Relaxed surfaces of InAs (F-43m)

Miller indices refer to the conventional cell with roughly a = 6.1 Å. A slab's termination, or an adsorbate's site, needn't be the most stable one. Unless it was free, the lattice is the bulk crystal's, which may come from another functional.

A (311) slab (18 As and 18 In atoms), relaxed in r2SCAN+rVV10 with the first 12 atoms held:
36
Lattice="7.4495 0 0 2.4832 8.2357 0 0 0 29.47" pbc="T T F"
In 4.966 0.749 12.672
In 6.208 4.867 12.672
As 2.483 1.497 13.13
As 3.725 5.615 13.13
In 2.483 3.744 14.506
In 3.725 7.861 14.506
As 6.208 0.374 14.964
As 7.449 4.492 14.964
In 6.208 2.62 16.34
In 7.449 6.738 16.34
As 3.725 3.369 16.798
As 4.966 7.487 16.798
As 4.687 0.804 7.364
As 5.908 4.971 7.372
In 7.229 0.803 7.742
In 8.009 3.531 7.693
In 4.857 3.01 8.857
In 6.3 7.084 8.869
As 2.432 3.791 9.528
As 3.773 7.825 9.509
In 1.205 1.862 10.867
In 2.42 6.044 10.855
As 6.141 2.637 11.261
As 7.388 6.76 11.296
In 2.519 1.495 18.13
In 3.704 5.612 18.172
As 7.486 2.283 18.568
As 8.664 6.334 18.771
In 6.48 0.4 20.06
In 7.477 4.368 20.164
As 3.929 1.084 20.382
As 4.911 5.251 20.586
In 3.247 3.371 21.407
In 4.624 7.745 21.404
As 7.644 0.873 22.457
As 8.333 3.261 22.484

A (211) slab (26 As and 26 In atoms), relaxed in r2SCAN+rVV10 with the first 20 atoms held:
52
Lattice="8.6019 0 0 0 10.5352 0 0 0 29.239" pbc="T T F"
In 2.15 0 12.136
In 6.451 0 12.136
As 2.15 7.901 12.136
As 6.451 7.901 12.136
As 0 4.39 13.378
As 4.301 4.39 13.378
In 0 7.023 13.378
In 4.301 7.023 13.378
As 2.15 0.878 14.62
As 6.451 0.878 14.62
In 2.15 3.512 14.62
In 6.451 3.512 14.62
In 0 0 15.861
In 4.301 0 15.861
As 0 7.901 15.861
As 4.301 7.901 15.861
As 2.15 4.39 17.103
As 6.451 4.39 17.103
In 2.15 7.023 17.103
In 6.451 7.023 17.103
As 2.152 0.618 6.81
As 6.45 0.618 6.81
In 2.151 2.712 8.091
In 6.451 2.712 8.091
As 0 7.716 8.082
As 4.301 7.717 8.082
In 0 10.321 8.27
In 4.301 10.321 8.273
In 2.151 7.338 9.525
In 6.451 7.338 9.525
As 2.15 4.537 9.811
As 6.452 4.537 9.811
As 0 0.799 10.796
As 4.301 0.803 10.801
In 0 3.424 10.966
In 4.301 3.429 10.965
As 4.301 0.869 18.268
In 4.301 3.496 18.303
As 0 0.831 18.429
In 0 3.479 18.359
As 1.922 7.846 19.638
As 6.68 7.846 19.638
In 2.245 10.483 19.622
In 6.357 10.483 19.622
In 4.301 7.066 20.151
As 4.301 4.5 20.803
As 0 4.31 20.919
In 2.219 3.011 21.435
In 6.383 3.011 21.435
In 0 7.176 21.729
As 3.055 0.662 22.12
As 5.547 0.662 22.12

A (531) slab (15 As and 15 In atoms), relaxed in r2SCAN+rVV10 with the first 12 atoms held:
30
Lattice="7.4495 0 0 -1.2416 7.3453 0 0 0 29.5049" pbc="T T F"
In 1.242 0.21 12.054
As 0 2.518 12.311
In 4.966 2.099 13.082
As 3.725 4.407 13.339
In 1.242 3.987 14.11
As 0 6.296 14.367
In 4.966 5.876 15.138
As 4.966 0.839 15.395
In 2.483 0.42 16.166
As 1.242 2.728 16.423
In 6.208 2.309 17.194
As 4.966 4.617 17.451
As 1.762 6.521 7.529
As 6.611 2.233 7.898
In 0.716 0.181 8.457
In 4.447 1.056 8.754
As 2.392 4.546 8.917
In 0.06 3.752 9.929
As 6.107 5.963 10.383
In 3.53 5.652 11.015
As 3.709 0.731 11.285
In 2.508 4.088 18.253
As 1.274 6.455 18.458
In 6.264 6.077 19.278
As 6.196 1.049 19.524
In 3.752 0.415 20.395
As 2.516 2.866 20.712
In -0.125 2.958 20.878
In 3.637 5.213 21.494
As 6.287 5.142 21.785
